Relaxed structures from a DFT study of an O vacancy near the interface of amorphous HfO2 on amorphous InGa3Zn2O8

They can include metastable forms and reference structures, such as a clean host or a free molecule. Learned potentials proposed many of the starting structures, and made any amorphous part.

A periodic cell (Ga30Hf40In10O159Zn20, charge +1, net moment 1 μB), relaxed in r2SCAN:
259
Lattice="11 0 0 0 11 0 0 0 25.96" pbc="T T T"
O 8.197 1.401 0.015
O 0.534 1.487 0.376
Ga 1.816 9.558 0.569
O 0.701 6.265 0.733
O 4.415 10.969 0.666
O 4.289 5.793 0.882
O 3.339 8.49 0.895
O 0.211 8.626 0.853
Zn 4.822 1.876 1.019
In 9.742 2.527 1.174
O 7.83 9.751 1.253
Zn 7.362 0.689 1.644
Zn 7.047 7.939 1.727
O 7.183 5.939 1.762
In 9.852 9.898 1.842
O 1.258 10.564 2.022
Ga 1.451 1.438 2.132
Zn 5.596 4.703 2.067
Ga 4.54 9.746 2.054
O 3.236 1.954 2.264
O 5.976 2.807 2.253
Ga 0.205 7.104 2.325
O 0.589 3.057 2.412
O 9.307 7.554 2.373
O 9.324 0.868 2.478
O 8.712 3.72 2.579
In 3.392 6.839 2.561
Ga 8.77 5.543 2.815
O 5.242 8.081 2.831
O 5.921 0.057 2.92
O 1.63 7.912 3.101
O 10.639 5.638 3.322
Zn 3.216 3.386 3.524
O 4.281 5.049 3.537
Zn 7.362 2.827 3.623
O 3.497 10.062 3.579
Zn 4.195 0.868 3.782
Ga 1.592 9.79 3.769
Ga 0.374 4.085 3.915
O 10.294 9.696 3.954
O 1.223 0.814 4.145
In 10.114 0.889 4.522
O 8.249 6.114 4.499
Ga 6.817 10.696 4.483
In 9.051 8.068 4.564
O 2.01 4.429 4.703
Ga 5.394 7.97 4.72
O 7.088 8.912 4.697
O 8.035 1.058 4.938
O 3.425 7.115 4.871
O 10.347 3.033 5.033
O 3.679 2.116 5.136
O 6.585 3.606 5.166
Ga 3.581 5.323 5.329
O 1.6 9.409 5.609
Ga 7.152 5.235 5.652
O 5.775 6.455 5.704
O 5.825 0.339 5.906
In 1.907 1.324 6.074
Zn 5.032 2.971 6.225
Ga 2.764 8.183 6.215
O 4.601 8.767 6.396
O 9.771 7.974 6.493
O 10.816 0.412 6.589
Zn 0.007 9.414 6.738
Ga 7.453 1.211 6.761
Ga 10.451 3.482 6.807
O 4.085 4.59 6.933
Ga 4.78 10.465 7.128
O 1.076 2.76 7.335
O 10.515 5.232 7.29
O 3.061 0.099 7.395
O 7.884 5.276 7.355
Zn 5.668 7.295 7.435
O 6.284 2.373 7.593
O 9.076 2.406 7.556
Ga 9.118 6.685 7.646
O 2.06 7.47 7.737
O 8.309 10.835 7.751
Ga 9.902 0.73 8.217
O 7.418 7.734 8.189
Zn 0.93 5.929 8.292
O 5.812 10.498 8.616
In 7.675 3.656 8.706
O 0.429 9.855 8.677
Ga 7.459 9.49 8.843
Ga 4.191 4.697 8.869
O 4.562 6.696 8.907
Ga 2.219 10.391 8.908
Zn 1.76 2.698 9.053
Zn 5.463 1.569 9.208
O 3.767 2.881 9.167
O 10.216 6.951 9.232
Ga 2.873 7.436 9.48
O 2.378 5.496 9.613
O 3.496 9.23 9.55
O 5.994 4.639 9.673
O 1.953 0.814 9.991
Ga 10.728 8.734 10.018
O 9.916 1.067 10.051
O 7.188 2.069 10.076
O 8.944 9.395 10.11
In 6.323 6.678 10.203
O 8.864 4.19 10.46
O 6.42 8.866 10.464
O 1.368 7.881 10.611
Ga 9.561 5.9 10.683
Ga 4.872 9.925 10.692
O 4.868 0.743 10.83
O 1.119 3.174 10.784
Ga 8.302 0.945 11.008
Zn 0.492 0.465 11.158
In 3.323 2.019 11.225
O 8.155 6.904 11.166
Ga 1.838 4.837 11.423
Zn 7.204 3.487 11.547
O 3.536 4.05 11.685
O 10.971 5.353 11.697
Ga 7.95 8.834 11.665
O 0.059 9.617 11.844
O 5.055 6.714 11.865
In 10.252 3.149 12
O 7.683 10.693 12.2
O 4.495 9.385 12.387
O 8.323 2.111 12.502
Ga 4.739 5.084 12.512
Ga 1.125 8.056 12.492
O 10.955 1.298 12.836
O 2.092 6.332 12.82
O 2.786 0.943 12.922
O 6.234 4.147 12.981
Zn 5.681 8.082 13.174
O 1.274 3.74 13.35
O 10.577 7.424 13.411
O 7.578 8.267 13.357
Zn 10.311 10.401 13.446
Zn 3.421 10.222 13.624
O 9.689 4.191 13.796
Hf 0.222 5.525 13.869
O 2.095 8.622 14.046
Hf 7.387 0.808 14.061
Hf 1.549 1.959 14.087
O 4.263 5.231 14.354
Zn 8.91 7.478 14.495
O 5.702 2.008 14.667
Hf 3.155 6.912 14.682
O 8.862 10.649 14.728
O 4.896 7.927 14.94
Hf 5.685 3.993 15.021
O 0.443 10.704 15.04
O 6.075 10.598 15.232
O 8.46 2.118 15.324
O 1.637 5.668 15.361
O 3.039 2.458 15.477
O 3.237 10.585 15.519
O 7.279 5.038 15.595
O 10.04 5.937 15.612
O 0.433 2.085 15.782
Hf 9.09 4.076 15.782
Hf 9.906 0.8 16.093
Hf 4.569 0.965 16.074
O 7.917 7.841 16.112
Hf 1.531 9.432 16.127
Hf 6.139 8.837 16.363
O 2.693 7.666 16.573
O 10.966 8.076 16.685
O 5.363 3.901 17.005
O 10.93 4.067 17.012
Hf 1.812 2.94 17.138
Hf 0.648 6.173 17.061
O 5.459 7.156 17.52
O 10.06 10.343 17.501
O 5.924 1.174 17.572
O 8.416 4.218 17.707
Hf 9.101 8.447 17.687
Hf 6.828 5.593 17.756
O 7.453 9.656 17.847
O 3.457 1.805 17.867
O 9.49 1.787 17.88
O 4.902 9.689 17.859
O 2.05 10.088 17.888
O 2.157 4.761 18.01
Hf 3.683 8.036 18.384
O 1.005 1.799 18.612
O 8.224 6.791 18.634
Hf 5.256 2.803 18.757
Hf 10.038 3.593 18.871
O 10.738 5.679 18.895
O 1.631 7.431 18.915
Hf 6.349 10.873 19.133
Hf 10.007 0.375 19.249
Hf 2.61 0.464 19.303
O 6.027 4.74 19.371
O 10.106 8.342 19.48
O 3.824 6.443 19.659
O 6.884 2.043 19.765
Hf 1.759 5.547 19.887
O 4.589 0.871 19.962
O 3.226 9.377 20.023
O 8.292 10.725 20.078
O 8.827 4.469 20.243
O 0.7 10.726 20.186
O 4.136 3.379 20.368
O 0.673 3.874 20.424
Hf 9.426 6.438 20.417
Hf 0.942 8.695 20.395
O 9.799 2.034 20.477
O 6.056 9.597 20.8
Hf 4.756 5.252 21.091
O 2.318 1.536 21.162
O 0.4 6.74 21.227
Hf 7.652 3.134 21.26
O 7.921 7.522 21.264
Hf 0.511 2.239 21.561
O 2.666 5.502 21.7
Hf 7.949 9.482 21.689
Hf 4.314 8.934 21.808
O 10.11 9.232 21.831
Hf 4.236 1.904 21.901
O 6.627 4.793 21.936
O 2.268 8.387 22.03
O 5.235 7.058 22.054
O 6.237 2.054 22.468
O 9.085 5.662 22.468
O 4.304 10.842 22.467
O 4.263 3.889 22.824
O 8.744 2.69 22.926
Hf 7.202 6.512 22.952
Hf 1.68 6.708 22.967
O 0.43 0.717 23.152
O 0.46 3.198 23.339
O 8.504 10.694 23.313
O 7.08 8.55 23.419
Hf 10.467 10.035 23.537
O 3.347 1.642 23.924
Hf 9.627 4.318 23.855
O 0.543 8.276 23.995
O 4.132 8.836 24.016
O 0.288 5.729 24.202
Hf 7.134 2.12 24.356
O 3.062 6.194 24.392
Hf 4.11 10.805 24.518
Hf 1.445 1.764 24.609
O 5.748 5.877 24.589
O 6.155 0.208 24.664
Hf 4.179 4.335 24.676
O 7.831 3.988 24.803
O 8.626 6.537 24.838
Hf 7.46 9.709 25.035
O 2.068 10.654 25.083
O 9.455 9.227 25.157
Hf 10.411 7.352 25.319
O 5.425 2.893 25.363
O 2.347 3.618 25.422
Hf 4.489 7.364 25.374
O 10.3 3.987 25.789
Ga 0.975 4.737 25.767
Zn 7.302 5.463 25.869
O 6.148 8.349 25.946

A periodic cell (Ga30Hf40In10O159Zn20, charge +2), relaxed in r2SCAN:
259
Lattice="11 0 0 0 11 0 0 0 25.96" pbc="T T T"
O 6.175 8.358 0.013
O 0.483 1.61 0.523
Ga 1.822 9.499 0.566
Ga 1.072 4.349 0.7
O 4.545 10.945 0.665
O 0.805 6.167 0.834
In 9.389 2.507 0.913
O 4.308 5.789 0.911
O 3.367 8.473 0.909
O 0.241 8.556 0.916
Zn 4.857 1.877 1.004
O 7.853 9.678 1.348
Zn 7.306 0.588 1.7
Zn 7.085 7.854 1.704
O 7.192 5.863 1.791
In 9.884 9.927 1.788
Ga 4.569 9.721 2.045
O 1.253 10.552 2.009
Ga 1.485 1.462 2.139
Zn 5.596 4.663 2.097
O 6.118 2.771 2.189
O 3.309 1.893 2.276
Ga 0.231 7.109 2.344
O 9.309 0.913 2.416
O 1.143 3.448 2.394
O 9.308 7.483 2.374
O 8.865 3.691 2.596
In 3.425 6.844 2.558
Ga 8.802 5.526 2.825
O 5.272 8.07 2.847
O 5.922 0.031 2.987
O 1.663 7.892 3.138
O 10.662 5.695 3.427
Zn 3.137 3.386 3.526
O 4.253 5.017 3.536
Zn 7.444 2.845 3.616
O 3.503 10.053 3.557
Ga 1.619 9.756 3.714
Zn 4.212 0.854 3.788
O 10.281 9.705 3.91
Ga 0.46 4.19 4.001
O 1.19 0.951 4.051
In 10.105 0.897 4.467
O 8.241 6.1 4.499
In 9.068 8.046 4.53
Ga 6.836 10.682 4.533
Ga 5.422 7.967 4.726
O 7.118 8.905 4.739
O 8.054 1.057 4.937
O 2.045 4.444 4.89
O 3.466 7.127 4.867
O 10.417 3.046 4.994
O 3.667 2.098 5.136
O 6.592 3.604 5.131
Ga 3.641 5.339 5.358
O 1.628 9.473 5.565
Ga 7.157 5.223 5.661
O 5.781 6.447 5.71
O 5.843 0.365 5.923
In 1.895 1.308 6.045
Zn 5.044 2.944 6.215
Ga 2.786 8.225 6.179
O 9.818 7.96 6.446
O 4.626 8.789 6.383
O 10.825 0.406 6.518
Zn 0.028 9.413 6.707
Ga 7.491 1.229 6.777
Ga 10.476 3.479 6.791
O 4.168 4.59 6.943
Ga 4.796 10.479 7.141
O 10.545 5.228 7.268
O 7.915 5.275 7.347
O 3.067 0.101 7.377
O 1.05 2.686 7.359
Zn 5.696 7.304 7.442
O 9.095 2.404 7.524
O 6.315 2.393 7.587
Ga 9.138 6.7 7.626
O 2.076 7.511 7.699
O 8.352 10.835 7.725
O 7.457 7.76 8.14
Ga 9.952 0.721 8.192
Zn 0.946 5.956 8.272
O 0.434 9.894 8.643
O 5.853 10.524 8.603
In 7.704 3.67 8.719
Ga 7.487 9.501 8.83
Ga 4.221 4.71 8.874
O 4.582 6.72 8.905
Ga 2.237 10.415 8.91
Zn 1.786 2.72 9.058
Zn 5.49 1.596 9.212
O 3.787 2.896 9.16
O 10.24 6.968 9.203
Ga 2.888 7.46 9.453
O 3.523 9.253 9.527
O 2.391 5.523 9.585
O 6.018 4.664 9.658
O 1.97 0.832 9.992
O 9.944 1.075 10.022
Ga 10.746 8.764 10.008
O 7.212 2.09 10.082
O 8.963 9.412 10.092
In 6.328 6.688 10.229
O 6.438 8.877 10.443
O 8.886 4.21 10.454
O 1.387 7.916 10.586
Ga 9.586 5.919 10.671
Ga 4.893 9.938 10.7
O 4.869 0.755 10.806
O 1.147 3.202 10.785
Ga 8.339 0.966 11.004
O 8.181 6.93 11.133
Zn 0.509 0.491 11.162
In 3.341 2.045 11.233
Ga 1.859 4.871 11.424
Zn 7.25 3.503 11.582
O 3.563 4.086 11.656
O 10.99 5.379 11.692
Ga 7.969 8.858 11.656
O 0.073 9.635 11.83
O 5.08 6.729 11.889
In 10.293 3.171 12.029
O 7.7 10.715 12.186
O 4.527 9.407 12.394
O 8.376 2.124 12.498
Ga 4.756 5.096 12.533
Ga 1.147 8.076 12.487
O 0.001 1.311 12.844
O 2.107 6.354 12.809
O 2.828 0.974 12.934
O 6.238 4.138 12.997
Zn 5.709 8.105 13.2
O 7.609 8.277 13.341
O 1.291 3.763 13.354
O 10.599 7.453 13.412
Zn 10.345 10.417 13.455
Zn 3.448 10.24 13.639
O 9.703 4.22 13.8
Hf 0.234 5.555 13.879
O 2.122 8.642 14.039
Hf 7.41 0.818 14.079
Hf 1.593 1.989 14.106
O 4.269 5.247 14.363
Zn 8.936 7.522 14.512
O 5.732 2.018 14.698
Hf 3.175 6.939 14.694
O 8.885 10.664 14.731
O 4.917 7.947 14.956
Hf 5.678 4.001 15.055
O 0.449 10.695 15.058
O 8.493 2.131 15.329
O 6.105 10.609 15.26
O 1.647 5.701 15.367
O 3.078 2.496 15.492
O 3.254 10.608 15.531
O 7.273 5.048 15.615
O 10.049 5.958 15.619
O 0.477 2.073 15.8
Hf 9.092 4.103 15.791
Hf 9.927 0.808 16.113
Hf 4.593 0.977 16.102
O 7.94 7.887 16.12
Hf 1.547 9.442 16.148
Hf 6.152 8.848 16.403
O 2.718 7.686 16.585
O 10.984 8.086 16.716
O 5.373 3.898 17.04
O 10.936 4.073 17.015
Hf 0.658 6.18 17.081
Hf 1.83 2.95 17.161
O 5.473 7.151 17.538
O 10.052 10.353 17.527
O 5.931 1.167 17.616
O 8.426 4.22 17.717
Hf 9.111 8.454 17.72
Hf 6.832 5.584 17.797
O 3.462 1.806 17.884
O 9.501 1.794 17.904
O 7.454 9.649 17.908
O 4.909 9.684 17.9
O 2.047 10.115 17.902
O 2.159 4.773 18.031
Hf 3.694 8.03 18.409
O 1.009 1.823 18.637
O 8.233 6.79 18.653
Hf 5.262 2.799 18.796
Hf 10.051 3.596 18.886
O 10.743 5.679 18.914
O 1.641 7.43 18.933
Hf 6.355 10.875 19.19
Hf 10.003 0.383 19.279
Hf 2.598 0.476 19.325
O 6.042 4.729 19.42
O 10.105 8.346 19.52
O 3.839 6.452 19.693
O 6.887 2.043 19.807
Hf 1.754 5.548 19.918
O 4.576 0.882 19.994
O 3.224 9.377 20.042
O 8.306 10.721 20.134
O 8.826 4.476 20.244
O 0.691 10.724 20.21
O 4.119 3.392 20.39
Hf 9.436 6.436 20.445
Hf 0.949 8.691 20.422
O 9.795 2.039 20.522
O 0.666 3.878 20.468
O 6.064 9.624 20.887
Hf 4.736 5.259 21.134
O 2.288 1.549 21.188
O 0.406 6.736 21.245
Hf 7.649 3.179 21.285
O 7.929 7.529 21.287
Hf 0.493 2.251 21.616
O 2.666 5.51 21.725
Hf 4.289 8.941 21.831
Hf 7.974 9.485 21.75
Hf 4.198 1.919 21.917
O 10.146 9.188 21.913
O 6.592 4.791 21.994
O 5.239 7.071 22.111
O 2.25 8.395 22.06
O 6.208 2.057 22.472
O 9.036 5.609 22.498
O 4.207 10.851 22.482
O 4.219 3.883 22.854
O 8.67 2.782 23
Hf 7.211 6.522 22.96
Hf 1.682 6.701 23.021
O 0.418 0.723 23.248
O 0.439 3.206 23.405
O 8.554 10.694 23.373
O 7.168 8.533 23.5
Hf 10.518 9.988 23.61
O 3.297 1.677 23.962
Hf 9.696 4.366 23.981
O 0.225 5.807 24.109
O 4.125 8.844 24.054
O 0.674 8.31 24.166
Hf 7.103 2.038 24.318
O 3.136 6.181 24.382
O 6.117 0.17 24.542
Hf 4.088 10.816 24.522
O 5.811 5.809 24.643
Hf 1.422 1.813 24.691
Hf 4.119 4.308 24.71
O 8.703 6.321 24.913
Hf 7.502 9.761 25.1
O 9.468 9.126 25.204
O 2.065 10.727 25.198
O 5.449 2.877 25.338
O 8.066 3.655 25.251
Hf 10.49 7.223 25.364
Hf 4.545 7.342 25.362
O 2.376 3.58 25.604
O 8.115 1.023 25.903
O 10.446 4.004 25.915
Zn 7.304 5.307 25.889

A periodic cell (Ga30Hf40In10O159Zn20, charge +2), relaxed in r2SCAN:
259
Lattice="11 0 0 0 11 0 0 0 25.96" pbc="T T T"
O 6.146 8.358 0.019
O 8.202 1.418 0.057
O 0.544 1.476 0.397
Ga 1.83 9.555 0.589
O 4.445 10.976 0.693
O 0.719 6.262 0.751
O 4.295 5.823 0.934
O 3.354 8.496 0.931
O 0.228 8.618 0.887
Zn 4.837 1.885 1.029
In 9.757 2.527 1.189
O 7.849 9.735 1.285
Zn 7.377 0.664 1.65
Zn 7.062 7.927 1.733
O 7.198 5.934 1.783
In 9.87 9.899 1.852
O 1.268 10.557 2.049
Ga 1.463 1.433 2.139
Zn 5.592 4.719 2.08
Ga 4.56 9.745 2.064
O 3.246 1.949 2.283
O 5.95 2.828 2.295
Ga 0.224 7.098 2.34
O 0.599 3.044 2.438
O 9.325 7.545 2.404
O 9.344 0.863 2.498
O 8.728 3.717 2.603
In 3.411 6.858 2.592
Ga 8.786 5.54 2.832
O 5.952 0.068 2.942
O 5.263 8.088 2.864
O 1.645 7.905 3.129
O 10.655 5.633 3.341
Zn 3.222 3.385 3.534
Zn 7.359 2.851 3.629
O 4.277 5.051 3.561
O 3.526 10.068 3.596
Zn 4.22 0.878 3.789
Ga 1.627 9.791 3.786
Ga 0.38 4.077 3.933
O 10.281 9.695 3.974
O 1.238 0.802 4.17
In 10.13 0.884 4.535
O 8.262 6.11 4.516
Ga 6.838 10.697 4.503
In 9.069 8.057 4.577
O 2.015 4.416 4.725
Ga 5.422 7.972 4.745
O 7.114 8.917 4.717
O 3.444 7.111 4.892
O 8.056 1.049 4.961
O 10.361 3.022 5.053
O 3.691 2.113 5.153
O 6.601 3.606 5.189
Ga 3.577 5.317 5.346
O 1.615 9.4 5.617
Ga 7.17 5.234 5.674
O 5.803 6.462 5.725
O 5.836 0.341 5.914
In 1.922 1.318 6.088
Zn 5.044 2.969 6.244
Ga 2.785 8.183 6.23
O 4.621 8.769 6.403
O 9.796 7.96 6.498
O 10.831 0.402 6.599
Ga 7.47 1.208 6.78
Ga 10.467 3.475 6.826
Zn 0.024 9.405 6.751
O 4.1 4.592 6.941
Ga 4.798 10.466 7.141
O 1.088 2.742 7.349
O 10.539 5.223 7.305
O 3.073 0.087 7.398
O 7.912 5.267 7.369
Zn 5.687 7.291 7.459
O 6.301 2.368 7.604
O 9.09 2.397 7.567
Ga 9.136 6.683 7.662
O 2.079 7.467 7.744
O 8.328 10.824 7.75
Ga 9.917 0.719 8.225
O 7.444 7.735 8.184
Zn 0.943 5.928 8.316
O 5.837 10.501 8.617
In 7.692 3.651 8.725
O 0.448 9.845 8.682
Ga 4.202 4.696 8.884
O 4.577 6.696 8.919
Ga 7.477 9.484 8.853
Ga 2.237 10.386 8.922
Zn 1.779 2.699 9.066
Zn 5.479 1.573 9.226
O 3.783 2.878 9.167
O 10.234 6.947 9.242
Ga 2.89 7.434 9.492
O 2.395 5.492 9.62
O 3.518 9.227 9.55
O 6.007 4.641 9.664
O 1.965 0.812 9.992
Ga 10.745 8.733 10.034
O 9.934 1.054 10.052
O 7.205 2.065 10.09
O 8.96 9.389 10.114
In 6.331 6.669 10.228
O 8.879 4.189 10.466
O 6.435 8.86 10.465
O 1.388 7.878 10.618
Ga 9.576 5.896 10.699
Ga 4.888 9.919 10.708
O 4.87 0.737 10.83
O 1.139 3.17 10.793
Ga 8.325 0.943 11.021
Zn 0.511 0.46 11.168
In 3.33 2.014 11.243
O 8.17 6.903 11.164
Ga 1.855 4.83 11.444
Zn 7.235 3.481 11.573
O 3.558 4.046 11.682
O 10.987 5.345 11.706
Ga 7.964 8.834 11.675
O 0.073 9.608 11.849
O 5.061 6.708 11.879
In 10.275 3.147 12.026
O 7.695 10.69 12.204
O 4.515 9.379 12.399
O 8.35 2.106 12.511
Ga 4.749 5.078 12.532
Ga 1.141 8.045 12.505
O 10.966 1.286 12.837
O 2.108 6.32 12.83
O 2.791 0.928 12.928
O 6.251 4.147 12.989
Zn 5.698 8.076 13.192
O 1.281 3.723 13.357
O 10.591 7.414 13.416
O 7.597 8.257 13.363
Zn 10.333 10.395 13.46
Zn 3.438 10.212 13.639
O 9.699 4.193 13.81
Hf 0.238 5.518 13.886
Hf 7.401 0.799 14.079
Hf 1.555 1.938 14.107
O 2.109 8.614 14.056
O 4.28 5.223 14.371
Zn 8.923 7.465 14.511
O 5.714 2.004 14.679
Hf 3.172 6.907 14.701
O 8.885 10.644 14.737
Hf 5.711 3.989 15.036
O 4.912 7.923 14.953
O 0.478 10.727 15.045
O 6.095 10.594 15.244
O 8.467 2.113 15.337
O 1.654 5.66 15.377
O 3.041 2.44 15.49
O 3.26 10.572 15.532
O 7.303 5.034 15.609
O 10.059 5.932 15.626
O 0.425 2.106 15.791
Hf 9.113 4.068 15.802
Hf 9.919 0.801 16.107
Hf 4.583 0.961 16.088
O 7.931 7.834 16.128
Hf 1.544 9.433 16.142
Hf 6.156 8.834 16.38
O 2.706 7.665 16.586
O 10.982 8.075 16.694
O 5.378 3.902 17.015
O 10.946 4.073 17.037
Hf 0.667 6.173 17.078
Hf 1.824 2.941 17.152
O 5.473 7.157 17.534
O 10.088 10.342 17.511
O 5.94 1.175 17.586
O 8.433 4.219 17.726
Hf 9.119 8.447 17.7
Hf 6.846 5.596 17.767
O 3.472 1.806 17.881
O 9.502 1.786 17.895
O 4.921 9.69 17.875
O 7.474 9.659 17.857
O 2.072 10.081 17.902
O 2.175 4.76 18.027
Hf 3.697 8.038 18.398
O 1.019 1.797 18.623
O 8.242 6.792 18.651
Hf 5.272 2.804 18.767
Hf 10.052 3.593 18.89
O 10.756 5.68 18.917
O 1.646 7.43 18.931
Hf 6.364 10.87 19.144
Hf 10.021 0.372 19.262
Hf 2.625 0.463 19.314
O 6.043 4.742 19.383
O 10.121 8.343 19.495
O 3.84 6.447 19.675
O 6.896 2.044 19.785
Hf 1.774 5.546 19.902
O 4.603 0.868 19.978
O 3.241 9.376 20.041
O 8.306 10.722 20.093
O 0.715 10.727 20.2
O 8.844 4.47 20.267
O 4.151 3.378 20.379
O 0.691 3.872 20.444
Hf 9.442 6.439 20.431
Hf 0.958 8.696 20.409
O 9.815 2.031 20.493
O 6.069 9.592 20.814
Hf 4.772 5.252 21.096
O 2.335 1.531 21.179
O 0.413 6.741 21.249
Hf 7.667 3.131 21.276
O 7.934 7.519 21.286
Hf 0.529 2.235 21.575
O 2.683 5.506 21.718
Hf 7.962 9.481 21.702
Hf 4.329 8.931 21.821
O 10.121 9.232 21.848
Hf 4.253 1.897 21.906
O 6.639 4.791 21.954
O 5.247 7.054 22.078
O 2.281 8.391 22.051
O 6.251 2.055 22.494
O 9.096 5.661 22.499
O 4.327 10.838 22.49
O 4.272 3.881 22.829
O 8.76 2.68 22.946
Hf 7.213 6.509 22.966
Hf 1.693 6.711 22.979
O 0.452 0.713 23.174
O 8.513 10.688 23.335
O 0.479 3.193 23.36
O 7.085 8.547 23.438
Hf 10.479 10.037 23.552
O 3.365 1.641 23.945
Hf 9.649 4.307 23.866
O 0.555 8.282 24.019
O 4.139 8.834 24.042
O 0.297 5.733 24.219
Hf 7.151 2.12 24.371
O 3.067 6.182 24.422
Hf 4.134 10.805 24.535
Hf 1.464 1.76 24.628
O 5.751 5.87 24.622
O 6.181 0.205 24.697
Hf 4.187 4.324 24.673
O 7.851 3.99 24.818
O 8.628 6.568 24.875
Hf 7.477 9.694 25.045
O 2.096 10.657 25.118
O 9.48 9.249 25.198
Hf 10.424 7.356 25.339
O 5.442 2.899 25.386
O 2.362 3.613 25.448
Hf 4.495 7.36 25.39
O 10.318 3.989 25.809
Ga 0.994 4.743 25.767
Zn 7.319 5.461 25.883
